Relaxed structures from a DFT study of Rh on Ga's site in GaN (P63mc)

They can include metastable forms and reference structures, such as a clean host or a free molecule. Learned potentials proposed many of the starting structures, and made any amorphous part.

A periodic cell (Ga149N150Rh, charge +1, net moment 1 μB), relaxed in DD-r2SCAN (18.4% exact exchange):
300
Lattice="15.8551 0 0 -7.9275 13.7309 0 0 0 15.4707" pbc="T T T"
Ga 3.17 1.831 0.003
Ga 6.339 1.83 0.004
Ga 12.682 1.831 -0.001
Ga -1.588 4.577 -0.001
Ga 11.097 4.577 -0.001
Ga -3.173 7.321 -0.001
Ga -0.002 7.323 -0.001
Ga 3.171 7.325 -0.001
Ga 6.342 7.325 -0.001
Ga 9.512 7.322 -0.001
Ga 1.587 10.069 -0.001
Ga 4.757 10.07 -0.001
Ga 7.928 10.07 0
Ga -3.172 12.815 0.003
Ga 3.172 12.816 -0.001
Ga 6.342 12.816 0
N -0.001 1.832 1.944
N 9.51 1.83 1.945
N 12.682 1.831 1.944
N -1.588 4.577 1.944
N 1.583 4.579 1.942
N 4.756 4.579 1.943
N 7.925 4.576 1.945
N 11.096 4.576 1.944
N -3.173 7.322 1.944
N -0.002 7.323 1.943
N 3.171 7.325 1.943
N 6.342 7.325 1.944
N 9.512 7.322 1.944
N -4.757 10.069 1.944
N -1.585 10.067 1.942
N 1.586 10.069 1.943
N 4.758 10.071 1.944
N 7.929 10.071 1.945
N -6.34 12.817 1.946
N 0.001 12.815 1.943
N 3.172 12.816 1.944
N 6.344 12.816 1.945
N 3.171 1.832 1.954
N 6.336 1.828 1.957
N -3.171 12.816 1.954
Ga 1.58 0.916 2.574
Ga 4.751 0.912 2.582
Ga 7.93 0.912 2.573
Ga 11.098 0.915 2.575
Ga 14.267 0.916 2.575
Ga -0.003 3.664 2.575
Ga 3.168 3.671 2.569
Ga 6.34 3.666 2.573
Ga 9.512 3.661 2.575
Ga 12.682 3.662 2.576
Ga -1.587 6.407 2.576
Ga 1.585 6.411 2.574
Ga 4.756 6.413 2.575
Ga 7.926 6.409 2.575
Ga 11.097 6.407 2.576
Ga -3.171 9.151 2.575
Ga 0.002 9.152 2.574
Ga 3.173 9.156 2.576
Ga 6.343 9.156 2.576
Ga 9.512 9.152 2.575
Ga -4.76 11.896 2.574
Ga -1.579 11.894 2.569
Ga 1.589 11.898 2.575
Ga 4.758 11.9 2.576
Ga 7.927 11.9 2.577
N 1.581 0.919 4.527
N 7.925 0.911 4.526
N 11.096 0.915 4.522
N 14.267 0.917 4.522
N -0.002 3.665 4.522
N 3.168 3.677 4.517
N 6.336 3.662 4.526
N 9.508 3.659 4.523
N 12.681 3.661 4.522
N -1.586 6.408 4.521
N 1.586 6.414 4.519
N 4.757 6.413 4.521
N 7.925 6.406 4.522
N 11.096 6.406 4.522
N -3.17 9.152 4.522
N 0.005 9.152 4.519
N 3.175 9.157 4.521
N 6.345 9.157 4.522
N 9.512 9.152 4.521
N -4.756 11.895 4.526
N -1.574 11.89 4.517
N 1.59 11.899 4.521
N 4.76 11.902 4.522
N 7.933 11.904 4.524
N 4.745 0.909 4.562
Ga 6.347 1.834 5.118
Ga 3.147 1.858 5.13
Ga -3.16 12.782 5.13
Ga -0.01 1.836 5.152
Ga 9.515 1.831 5.152
Ga 12.681 1.832 5.153
Ga -1.59 4.578 5.154
Ga 1.576 4.59 5.152
Ga 4.753 4.589 5.153
Ga 7.928 4.579 5.152
Ga 11.096 4.576 5.154
Ga -3.173 7.319 5.154
Ga -0.001 7.323 5.152
Ga 3.17 7.328 5.153
Ga 6.343 7.328 5.153
Ga 9.512 7.32 5.153
Ga -4.757 10.058 5.152
Ga -1.58 10.056 5.152
Ga 1.589 10.067 5.153
Ga 4.759 10.071 5.154
Ga 7.929 10.071 5.154
Ga -6.34 12.817 5.155
Ga 0.008 12.807 5.153
Ga 3.175 12.815 5.153
Ga 6.344 12.817 5.154
N -0.01 1.839 7.099
N 6.34 1.83 7.105
N 9.5 1.828 7.1
N 12.677 1.832 7.099
N 3.108 1.929 7.102
N -1.593 4.577 7.099
N 1.566 4.602 7.098
N 4.751 4.593 7.101
N 7.918 4.568 7.1
N 11.09 4.572 7.1
N -3.175 7.317 7.099
N -0.005 7.321 7.097
N 3.17 7.329 7.1
N 6.345 7.329 7.099
N 9.51 7.317 7.099
N -1.574 10.04 7.098
N -4.755 10.057 7.099
N 1.589 10.067 7.1
N 4.761 10.073 7.1
N 7.934 10.074 7.1
N -3.118 12.712 7.102
N -6.324 12.826 7.105
N 0.011 12.804 7.101
N 3.177 12.816 7.099
N 6.349 12.819 7.1
Rh 4.714 0.891 7.65
Ga 1.548 0.919 7.75
Ga 7.949 0.885 7.75
Ga 11.098 0.913 7.735
Ga 14.259 0.917 7.736
Ga -0.009 3.672 7.737
Ga 6.326 3.697 7.75
Ga 9.509 3.66 7.738
Ga 12.678 3.662 7.735
Ga -1.589 6.406 7.734
Ga 1.579 6.426 7.737
Ga 4.758 6.429 7.736
Ga 7.925 6.409 7.735
Ga 11.096 6.403 7.735
Ga -3.167 9.141 7.737
Ga 0.012 9.14 7.737
Ga 9.509 9.145 7.736
Ga 3.177 9.158 7.735
Ga 6.346 9.16 7.734
Ga -4.773 11.866 7.75
Ga 1.604 11.891 7.736
Ga 4.763 11.901 7.734
Ga 7.93 11.902 7.735
Ga 3.151 3.741 7.756
Ga -1.527 11.844 7.756
N 4.743 0.908 9.628
N 1.578 0.917 9.682
N 7.926 0.908 9.681
N 11.095 0.915 9.678
N 14.267 0.917 9.679
N -0.002 3.664 9.68
N 3.166 3.679 9.687
N 6.335 3.664 9.681
N 9.508 3.659 9.68
N 12.68 3.661 9.679
N -1.586 6.408 9.679
N 1.585 6.413 9.681
N 4.757 6.412 9.68
N 7.925 6.406 9.678
N 11.096 6.405 9.679
N -3.17 9.151 9.68
N 0.004 9.151 9.681
N 3.174 9.156 9.679
N 6.345 9.156 9.678
N 9.512 9.151 9.679
N -4.759 11.894 9.682
N -1.573 11.887 9.687
N 1.589 11.899 9.68
N 4.76 11.902 9.678
N 7.931 11.903 9.678
Ga -0.012 1.837 10.319
Ga 6.357 1.84 10.303
Ga 9.517 1.831 10.318
Ga 12.681 1.832 10.315
Ga 3.143 1.854 10.305
Ga -1.591 4.578 10.315
Ga 1.573 4.589 10.323
Ga 4.754 4.59 10.326
Ga 7.929 4.58 10.318
Ga 11.096 4.576 10.315
Ga -3.173 7.318 10.315
Ga -0.002 7.322 10.318
Ga 3.171 7.328 10.316
Ga 6.343 7.328 10.316
Ga 9.512 7.32 10.315
Ga -4.758 10.056 10.319
Ga -1.581 10.053 10.323
Ga 1.589 10.067 10.316
Ga 4.759 10.071 10.314
Ga 7.928 10.07 10.315
Ga -6.345 12.814 10.321
Ga -3.165 12.781 10.305
Ga 0.009 12.808 10.326
Ga 3.175 12.815 10.316
Ga 6.343 12.816 10.315
N 3.175 1.83 12.243
N 6.333 1.826 12.241
N -3.17 12.82 12.243
N 0 1.832 12.26
N 9.509 1.83 12.259
N 12.682 1.83 12.258
N -1.588 4.577 12.258
N 1.583 4.578 12.263
N 4.756 4.579 12.263
N 7.924 4.575 12.259
N 11.095 4.576 12.258
N -3.173 7.322 12.258
N -0.002 7.323 12.26
N 3.171 7.324 12.259
N 6.342 7.324 12.258
N 9.511 7.322 12.258
N -4.756 10.069 12.26
N -1.587 10.067 12.263
N 1.586 10.069 12.259
N 4.758 10.07 12.258
N 7.929 10.071 12.258
N -6.34 12.817 12.26
N 0.001 12.815 12.263
N 3.172 12.816 12.258
N 6.344 12.817 12.258
Ga 1.584 0.916 12.892
Ga 4.754 0.914 12.895
Ga 7.925 0.914 12.892
Ga 11.098 0.915 12.893
Ga 14.267 0.915 12.894
Ga -0.004 3.663 12.895
Ga 3.169 3.665 12.893
Ga 6.34 3.661 12.892
Ga 9.512 3.661 12.894
Ga 12.682 3.661 12.893
Ga -1.587 6.407 12.893
Ga 1.585 6.411 12.895
Ga 4.756 6.413 12.895
Ga 7.926 6.408 12.893
Ga 11.097 6.406 12.893
Ga -3.172 9.15 12.895
Ga 0.002 9.152 12.895
Ga 3.173 9.155 12.893
Ga 6.343 9.156 12.893
Ga 9.511 9.153 12.894
Ga -4.757 11.899 12.892
Ga -1.584 11.898 12.893
Ga 1.589 11.898 12.895
Ga 4.758 11.9 12.893
Ga 7.926 11.9 12.894
N 1.587 0.917 14.836
N 4.754 0.915 14.837
N 7.922 0.917 14.836
N 11.096 0.915 14.837
N 14.269 0.916 14.837
N -0.002 3.662 14.838
N 3.17 3.659 14.837
N 6.34 3.657 14.836
N 9.511 3.661 14.837
N 12.682 3.661 14.836
N -1.587 6.407 14.837
N 1.586 6.409 14.837
N 4.757 6.408 14.837
N 7.926 6.407 14.837
N 11.097 6.407 14.836
N -3.172 9.153 14.838
N 0 9.154 14.837
N 3.172 9.155 14.836
N 6.343 9.155 14.836
N 9.513 9.154 14.837
N -4.754 11.901 14.836
N -1.588 11.901 14.837
N 1.586 11.9 14.837
N 4.757 11.901 14.836
N 7.929 11.901 14.837
Ga -0.002 1.832 15.469
Ga 9.512 1.831 15.469
Ga 1.582 4.579 15.468
Ga 4.756 4.579 15.467
Ga 7.927 4.577 15.469
Ga -4.757 10.068 15.469
Ga -1.586 10.066 15.468
Ga -6.342 12.816 15.469
Ga 0.001 12.815 15.467

A periodic cell (Ga149N150Rh, net moment 2 μB), relaxed in DD-r2SCAN (18.4% exact exchange):
300
Lattice="15.8551 0 0 -7.9275 13.7309 0 0 0 15.4707" pbc="T T T"
Ga 3.206 1.834 0.004
Ga 6.353 1.832 0.001
Ga 9.501 1.832 0.001
Ga 12.647 1.834 0.004
Ga -1.607 4.607 0.004
Ga 1.606 4.607 0.004
Ga 4.761 4.58 -0.001
Ga 7.927 4.579 -0.001
Ga 11.093 4.58 -0.001
Ga -3.179 7.332 0.001
Ga 3.177 7.332 0.001
Ga 6.343 7.322 -0.001
Ga 9.51 7.322 -0.001
Ga -4.753 10.059 0.001
Ga 4.752 10.059 0.001
Ga 7.927 10.063 -0.001
Ga -6.328 12.783 0.004
Ga 6.326 12.782 0.004
N -0.001 1.831 1.938
N 3.181 1.834 1.947
N 6.345 1.832 1.947
N 9.509 1.832 1.947
N 12.673 1.834 1.947
N -1.594 4.585 1.947
N 1.593 4.585 1.947
N 4.758 4.578 1.945
N 7.927 4.578 1.945
N 11.096 4.578 1.945
N -3.175 7.325 1.947
N -0.001 7.324 1.944
N 3.173 7.325 1.947
N 6.342 7.323 1.945
N 9.511 7.323 1.945
N -4.757 10.066 1.947
N -1.587 10.069 1.944
N 1.585 10.069 1.944
N 4.755 10.066 1.947
N 7.927 10.067 1.945
N -6.34 12.805 1.947
N -3.171 12.815 1.944
N -0.001 12.816 1.944
N 3.17 12.815 1.944
N 6.339 12.805 1.947
Ga 1.603 0.905 2.563
Ga 4.763 0.914 2.58
Ga 7.927 0.915 2.58
Ga 11.091 0.914 2.58
Ga 14.251 0.905 2.563
Ga -0.001 3.683 2.563
Ga 3.174 3.664 2.58
Ga 6.343 3.663 2.579
Ga 9.511 3.663 2.579
Ga 12.68 3.664 2.581
Ga -1.588 6.415 2.58
Ga 1.587 6.414 2.58
Ga 4.757 6.408 2.579
Ga 7.927 6.408 2.579
Ga 11.096 6.408 2.579
Ga -3.171 9.154 2.58
Ga -0.001 9.155 2.577
Ga 3.17 9.154 2.58
Ga 6.341 9.152 2.579
Ga 9.512 9.152 2.579
Ga -4.752 11.895 2.58
Ga -1.585 11.9 2.577
Ga 1.584 11.9 2.577
Ga 4.751 11.895 2.58
Ga 7.927 11.896 2.581
N 1.583 0.917 4.511
N 4.756 0.915 4.525
N 7.927 0.915 4.525
N 11.097 0.915 4.525
N 14.271 0.917 4.511
N -0.001 3.659 4.511
N 3.171 3.662 4.525
N 6.342 3.662 4.524
N 9.512 3.662 4.524
N 12.683 3.662 4.525
N -1.586 6.409 4.525
N 1.585 6.409 4.525
N 4.756 6.408 4.524
N 7.927 6.408 4.523
N 11.098 6.408 4.524
N -3.171 9.154 4.525
N -0.001 9.154 4.522
N 3.17 9.154 4.525
N 6.341 9.154 4.524
N 9.512 9.154 4.524
N -4.756 11.9 4.525
N -1.586 11.9 4.522
N 1.584 11.9 4.522
N 4.755 11.9 4.525
N 7.927 11.9 4.525
Ga -0.001 1.831 5.152
Ga 3.17 1.831 5.154
Ga 6.342 1.831 5.157
Ga 9.512 1.831 5.157
Ga 12.684 1.831 5.154
Ga -1.586 4.577 5.154
Ga 1.584 4.577 5.154
Ga 4.757 4.578 5.157
Ga 7.927 4.577 5.157
Ga 11.097 4.578 5.157
Ga -3.172 7.323 5.157
Ga -0.001 7.325 5.157
Ga 3.171 7.323 5.157
Ga 6.342 7.323 5.157
Ga 9.512 7.323 5.157
Ga -4.757 10.069 5.157
Ga -1.586 10.07 5.157
Ga 1.584 10.07 5.157
Ga 4.756 10.069 5.157
Ga 7.927 10.068 5.157
Ga -6.343 12.816 5.154
Ga -3.17 12.815 5.157
Ga -0.001 12.815 5.157
Ga 3.169 12.815 5.157
Ga 6.341 12.816 5.154
N -0.001 1.831 7.098
N 3.168 1.829 7.1
N 6.341 1.831 7.101
N 9.513 1.831 7.101
N 12.686 1.829 7.1
N -1.584 4.576 7.1
N 1.582 4.576 7.1
N 4.756 4.577 7.101
N 7.927 4.577 7.101
N 11.098 4.577 7.101
N -3.172 7.323 7.101
N -0.001 7.324 7.101
N 3.171 7.323 7.101
N 6.341 7.323 7.101
N 9.512 7.323 7.101
N -4.758 10.069 7.101
N -1.586 10.07 7.101
N 1.585 10.07 7.101
N 4.756 10.069 7.101
N 7.927 10.069 7.101
N -6.343 12.818 7.1
N -3.171 12.815 7.101
N -0.001 12.815 7.101
N 3.17 12.815 7.101
N 6.341 12.818 7.1
Ga 1.583 0.917 7.739
Ga 4.756 0.915 7.733
Ga 7.927 0.915 7.734
Ga 11.098 0.915 7.733
Ga 14.271 0.917 7.739
Ga -0.001 3.659 7.739
Ga 3.17 3.662 7.732
Ga 6.341 3.662 7.735
Ga 9.512 3.662 7.735
Ga 12.683 3.662 7.732
Ga -1.586 6.408 7.733
Ga 1.584 6.408 7.733
Ga 4.756 6.408 7.735
Ga 7.927 6.408 7.735
Ga 11.098 6.408 7.735
Ga -3.171 9.154 7.734
Ga -0.001 9.154 7.735
Ga 3.17 9.154 7.734
Ga 6.342 9.154 7.735
Ga 9.512 9.154 7.735
Ga -4.757 11.901 7.733
Ga -1.586 11.9 7.735
Ga 1.585 11.9 7.735
Ga 4.755 11.9 7.733
Ga 7.927 11.9 7.732
N 1.581 0.918 9.688
N 4.756 0.915 9.677
N 7.927 0.915 9.678
N 11.097 0.915 9.677
N 14.273 0.918 9.688
N -0.001 3.658 9.688
N 3.171 3.662 9.676
N 6.342 3.662 9.679
N 9.512 3.662 9.679
N 12.682 3.662 9.676
N -1.586 6.409 9.677
N 1.585 6.409 9.677
N 4.756 6.408 9.679
N 7.927 6.408 9.679
N 11.098 6.408 9.679
N -3.171 9.154 9.678
N -0.001 9.154 9.68
N 3.17 9.154 9.678
N 6.342 9.154 9.679
N 9.512 9.154 9.679
N -4.757 11.9 9.677
N -1.586 11.9 9.679
N 1.585 11.9 9.68
N 4.755 11.9 9.677
N 7.927 11.899 9.676
Ga -0.001 1.831 10.337
Ga 3.174 1.833 10.311
Ga 6.342 1.831 10.311
Ga 9.512 1.831 10.311
Ga 12.68 1.833 10.311
Ga -1.589 4.579 10.311
Ga 1.588 4.579 10.311
Ga 4.757 4.578 10.313
Ga 7.927 4.577 10.313
Ga 11.097 4.578 10.313
Ga -3.172 7.324 10.311
Ga -0.001 7.323 10.313
Ga 3.171 7.324 10.311
Ga 6.342 7.323 10.313
Ga 9.512 7.323 10.313
Ga -4.757 10.069 10.311
Ga -1.586 10.069 10.313
Ga 1.585 10.069 10.313
Ga 4.756 10.069 10.311
Ga 7.927 10.069 10.313
Ga -6.343 12.812 10.311
Ga -3.172 12.816 10.313
Ga -0.001 12.816 10.313
Ga 3.17 12.816 10.313
Ga 6.341 12.812 10.311
N -0.001 1.831 12.309
N 3.179 1.834 12.253
N 6.344 1.832 12.255
N 9.51 1.832 12.255
N 12.675 1.834 12.253
N -1.594 4.583 12.253
N 1.592 4.583 12.253
N 4.758 4.578 12.257
N 7.927 4.578 12.257
N 11.096 4.578 12.257
N -3.174 7.325 12.255
N -0.001 7.323 12.258
N 3.173 7.325 12.255
N 6.342 7.323 12.257
N 9.512 7.323 12.257
N -4.757 10.066 12.255
N -1.586 10.069 12.257
N 1.585 10.069 12.257
N 4.756 10.066 12.255
N 7.927 10.067 12.257
N -6.341 12.806 12.253
N -3.172 12.816 12.258
N -0.001 12.816 12.257
N 3.17 12.816 12.258
N 6.34 12.806 12.253
Ga 1.611 0.901 12.892
Ga 4.763 0.916 12.893
Ga 7.927 0.916 12.89
Ga 11.091 0.916 12.893
Ga 14.243 0.901 12.892
Ga -0.001 3.692 12.892
Ga 3.173 3.663 12.892
Ga 6.342 3.662 12.891
Ga 9.511 3.662 12.891
Ga 12.681 3.663 12.892
Ga -1.59 6.414 12.893
Ga 1.588 6.414 12.893
Ga 4.757 6.409 12.891
Ga 7.927 6.408 12.891
Ga 11.097 6.409 12.891
Ga -3.172 9.154 12.89
Ga -0.001 9.155 12.892
Ga 3.171 9.154 12.89
Ga 6.341 9.153 12.891
Ga 9.513 9.153 12.891
Ga -4.754 11.894 12.893
Ga -1.586 11.9 12.892
Ga 1.584 11.9 12.892
Ga 4.753 11.894 12.893
Ga 7.927 11.898 12.892
N 1.714 0.841 14.823
N 14.139 0.841 14.824
N 4.785 0.914 14.836
N 7.927 0.914 14.835
N 11.069 0.913 14.836
N 3.176 3.665 14.837
N 6.344 3.663 14.836
N 9.509 3.663 14.836
N 12.678 3.665 14.837
N 0 3.811 14.823
N -1.599 6.434 14.836
N 1.597 6.434 14.836
N 4.759 6.41 14.836
N 7.927 6.408 14.836
N 11.095 6.41 14.836
N -3.17 9.155 14.835
N -0.001 9.157 14.836
N 3.169 9.155 14.835
N 6.341 9.151 14.836
N 9.513 9.151 14.836
N -4.741 11.876 14.836
N -1.583 11.899 14.836
N 1.582 11.899 14.836
N 4.74 11.876 14.836
N 7.927 11.894 14.837
Rh -0.001 1.831 15.419
Ga -0.001 7.327 15.468
Ga -1.586 10.07 15.469
Ga 1.585 10.07 15.469
Ga -3.168 12.814 15.468
Ga -0.001 12.815 15.469
Ga 3.167 12.814 15.468

A periodic cell (Ga149N150Rh, charge -1, net moment 3 μB), relaxed in DD-r2SCAN (18.4% exact exchange):
300
Lattice="15.8551 0 0 -7.9275 13.7309 0 0 0 15.4707" pbc="T T T"
Rh -0.001 1.831 0.007
Ga 6.35 1.832 0.001
Ga 9.504 1.832 0.001
Ga 7.927 4.579 0
Ga -3.177 7.33 0.001
Ga 3.176 7.33 0.001
Ga 6.343 7.322 0
Ga 9.511 7.322 0
Ga -4.754 10.062 0.001
Ga 4.753 10.062 0.001
N 3.176 1.83 1.947
N 6.345 1.832 1.947
N 9.509 1.832 1.947
N 12.677 1.83 1.947
N -1.588 4.583 1.947
N 1.587 4.583 1.947
N 4.756 4.577 1.945
N 7.927 4.578 1.946
N 11.098 4.577 1.945
N -3.175 7.326 1.947
N -0.001 7.325 1.944
N 3.173 7.326 1.947
N 6.342 7.323 1.946
N 9.511 7.323 1.946
N -4.757 10.066 1.947
N -1.586 10.069 1.945
N 1.585 10.069 1.945
N 4.755 10.066 1.947
N 7.927 10.069 1.945
N -6.339 12.811 1.947
N -3.17 12.815 1.944
N -0.001 12.816 1.945
N 3.169 12.815 1.944
N 6.337 12.811 1.947
N -0.001 1.831 2.142
Ga 1.587 0.914 2.594
Ga 4.755 0.916 2.576
Ga 7.927 0.916 2.579
Ga 11.098 0.916 2.576
Ga 14.266 0.914 2.594
Ga -0.001 3.665 2.594
Ga 3.164 3.658 2.574
Ga 6.34 3.662 2.577
Ga 9.514 3.662 2.577
Ga 12.69 3.658 2.574
Ga -1.587 6.407 2.576
Ga 1.585 6.407 2.576
Ga 4.756 6.407 2.577
Ga 7.927 6.408 2.578
Ga 11.098 6.407 2.577
Ga -3.172 9.154 2.579
Ga -0.001 9.153 2.575
Ga 3.17 9.154 2.579
Ga 6.342 9.155 2.577
Ga 9.511 9.155 2.577
Ga -4.758 11.9 2.576
Ga -1.587 11.901 2.575
Ga 1.586 11.901 2.575
Ga 4.757 11.9 2.576
Ga 7.927 11.907 2.574
N 4.761 0.915 4.524
N 7.927 0.915 4.524
N 11.093 0.915 4.524
N 3.171 3.662 4.525
N 6.342 3.662 4.523
N 9.511 3.662 4.523
N 12.683 3.662 4.525
N -1.588 6.413 4.524
N 1.587 6.413 4.524
N 4.757 6.409 4.523
N 7.927 6.408 4.524
N 11.097 6.409 4.523
N -3.171 9.155 4.524
N -0.001 9.155 4.522
N 3.17 9.155 4.524
N 6.341 9.153 4.523
N 9.512 9.153 4.523
N -4.754 11.896 4.524
N -1.585 11.9 4.522
N 1.584 11.9 4.522
N 4.753 11.896 4.524
N 7.927 11.899 4.525
N 1.603 0.905 4.551
N 14.251 0.905 4.551
N -0.001 3.682 4.551
Ga -0.001 1.831 5.133
Ga 3.175 1.83 5.162
Ga 6.342 1.831 5.155
Ga 9.512 1.831 5.155
Ga 12.679 1.83 5.162
Ga -1.588 4.581 5.162
Ga 1.586 4.581 5.162
Ga 4.755 4.577 5.154
Ga 7.927 4.577 5.156
Ga 11.099 4.577 5.154
Ga -3.172 7.324 5.155
Ga -0.001 7.324 5.154
Ga 3.171 7.324 5.155
Ga 6.341 7.323 5.156
Ga 9.512 7.323 5.156
Ga -4.757 10.069 5.155
Ga -1.586 10.07 5.156
Ga 1.584 10.07 5.156
Ga 4.755 10.069 5.155
Ga 7.927 10.07 5.154
Ga -6.34 12.812 5.162
Ga -3.171 12.815 5.154
Ga -0.001 12.815 5.156
Ga 3.17 12.815 5.154
Ga 6.339 12.812 5.162
N -0.001 1.831 7.093
N 3.175 1.832 7.106
N 6.343 1.832 7.1
N 9.511 1.832 7.1
N 12.678 1.832 7.106
N -1.59 4.581 7.106
N 1.589 4.581 7.106
N 4.759 4.579 7.099
N 7.927 4.578 7.101
N 11.095 4.579 7.099
N -3.173 7.324 7.1
N -0.001 7.325 7.099
N 3.172 7.324 7.1
N 6.342 7.323 7.101
N 9.512 7.323 7.101
N -4.757 10.068 7.1
N -1.586 10.07 7.101
N 1.585 10.07 7.101
N 4.756 10.068 7.1
N 7.927 10.066 7.099
N -6.341 12.81 7.106
N -3.17 12.815 7.099
N -0.001 12.815 7.101
N 3.169 12.815 7.099
N 6.34 12.81 7.106
Ga 1.582 0.917 7.728
Ga 4.758 0.915 7.734
Ga 7.927 0.916 7.735
Ga 11.096 0.915 7.734
Ga 14.271 0.917 7.728
Ga -0.001 3.659 7.728
Ga 3.173 3.663 7.733
Ga 6.341 3.662 7.735
Ga 9.512 3.662 7.735
Ga 12.681 3.663 7.733
Ga -1.586 6.41 7.734
Ga 1.585 6.41 7.734
Ga 4.756 6.408 7.735
Ga 7.927 6.408 7.735
Ga 11.098 6.408 7.735
Ga -3.172 9.154 7.735
Ga -0.001 9.154 7.736
Ga 3.17 9.154 7.735
Ga 6.342 9.154 7.735
Ga 9.512 9.154 7.735
Ga -4.755 11.899 7.734
Ga -1.586 11.9 7.736
Ga 1.585 11.9 7.736
Ga 4.754 11.899 7.734
Ga 7.927 11.897 7.733
N 1.585 0.915 9.673
N 4.76 0.913 9.676
N 7.927 0.915 9.679
N 11.094 0.913 9.676
N 14.268 0.915 9.673
N -0.001 3.662 9.673
N 3.175 3.664 9.672
N 6.342 3.662 9.679
N 9.512 3.662 9.679
N 12.679 3.664 9.672
N -1.586 6.413 9.676
N 1.585 6.413 9.676
N 4.756 6.408 9.679
N 7.927 6.408 9.68
N 11.097 6.408 9.679
N -3.171 9.154 9.679
N -0.001 9.155 9.68
N 3.17 9.154 9.679
N 6.341 9.153 9.679
N 9.512 9.153 9.679
N -4.753 11.898 9.676
N -1.586 11.9 9.68
N 1.584 11.9 9.68
N 4.752 11.898 9.676
N 7.927 11.895 9.672
Ga -0.001 1.831 10.317
Ga 3.172 1.833 10.304
Ga 6.341 1.831 10.314
Ga 9.513 1.831 10.314
Ga 12.681 1.833 10.304
Ga -1.589 4.578 10.304
Ga 1.587 4.578 10.304
Ga 4.756 4.577 10.315
Ga 7.927 4.577 10.314
Ga 11.098 4.577 10.315
Ga -3.171 7.323 10.314
Ga -0.001 7.322 10.316
Ga 3.17 7.323 10.314
Ga 6.341 7.324 10.314
Ga 9.513 7.324 10.314
Ga -4.757 10.07 10.314
Ga -1.586 10.069 10.315
Ga 1.585 10.069 10.315
Ga 4.756 10.07 10.314
Ga 7.927 10.07 10.315
Ga -6.343 12.813 10.304
Ga -3.172 12.816 10.316
Ga -0.001 12.816 10.315
Ga 3.171 12.816 10.316
Ga 6.342 12.813 10.304
N 3.182 1.838 12.237
N 12.672 1.838 12.237
N -1.598 4.584 12.237
N 1.597 4.584 12.237
N -6.343 12.802 12.237
N 6.341 12.802 12.237
N -0.001 1.831 12.259
N 6.344 1.832 12.256
N 9.51 1.832 12.256
N 4.759 4.579 12.258
N 7.927 4.578 12.258
N 11.095 4.579 12.258
N -3.174 7.325 12.256
N -0.001 7.323 12.259
N 3.173 7.325 12.256
N 6.342 7.323 12.258
N 9.512 7.323 12.258
N -4.757 10.067 12.256
N -1.586 10.069 12.258
N 1.585 10.069 12.258
N 4.755 10.067 12.256
N 7.927 10.066 12.258
N -3.172 12.816 12.259
N -0.001 12.816 12.258
N 3.171 12.816 12.259
Ga 1.599 0.907 12.883
Ga 4.754 0.919 12.895
Ga 7.927 0.917 12.893
Ga 11.1 0.919 12.895
Ga 14.255 0.907 12.883
Ga -0.001 3.678 12.883
Ga 3.167 3.66 12.889
Ga 6.341 3.661 12.893
Ga 9.513 3.661 12.893
Ga 12.687 3.66 12.889
Ga -1.588 6.405 12.895
Ga 1.587 6.405 12.895
Ga 4.755 6.408 12.893
Ga 7.927 6.408 12.892
Ga 11.098 6.408 12.893
Ga -3.173 9.154 12.893
Ga -0.001 9.152 12.894
Ga 3.171 9.154 12.893
Ga 6.341 9.155 12.893
Ga 9.512 9.155 12.893
Ga -4.761 11.9 12.895
Ga -1.588 11.901 12.894
Ga 1.586 11.901 12.894
Ga 4.76 11.9 12.895
Ga 7.927 11.904 12.889
N 1.737 0.828 14.772
N 14.117 0.828 14.772
N 4.788 0.916 14.836
N 7.927 0.915 14.836
N 11.066 0.916 14.836
N 3.175 3.664 14.834
N 6.344 3.664 14.838
N 9.509 3.664 14.838
N 12.679 3.664 14.834
N -0.001 3.837 14.772
N -1.602 6.436 14.836
N 1.601 6.436 14.836
N 4.76 6.409 14.838
N 7.927 6.408 14.837
N 11.094 6.409 14.838
N -3.171 9.154 14.836
N -0.001 9.157 14.837
N 3.17 9.154 14.836
N 6.342 9.15 14.838
N 9.512 9.15 14.838
N -4.741 11.872 14.836
N -1.583 11.899 14.837
N 1.582 11.899 14.837
N 4.74 11.872 14.836
N 7.927 11.895 14.834
Ga 3.183 1.823 15.466
Ga 12.671 1.823 15.466
Ga -1.586 4.591 15.466
Ga 1.584 4.591 15.466
Ga 4.753 4.576 15.469
Ga 11.1 4.576 15.469
Ga -0.001 7.321 15.465
Ga -1.587 10.069 15.469
Ga 1.585 10.069 15.469
Ga 7.927 10.072 15.469
Ga -6.33 12.809 15.466
Ga -3.174 12.817 15.465
Ga -0.001 12.816 15.469
Ga 3.172 12.817 15.465
Ga 6.329 12.809 15.466
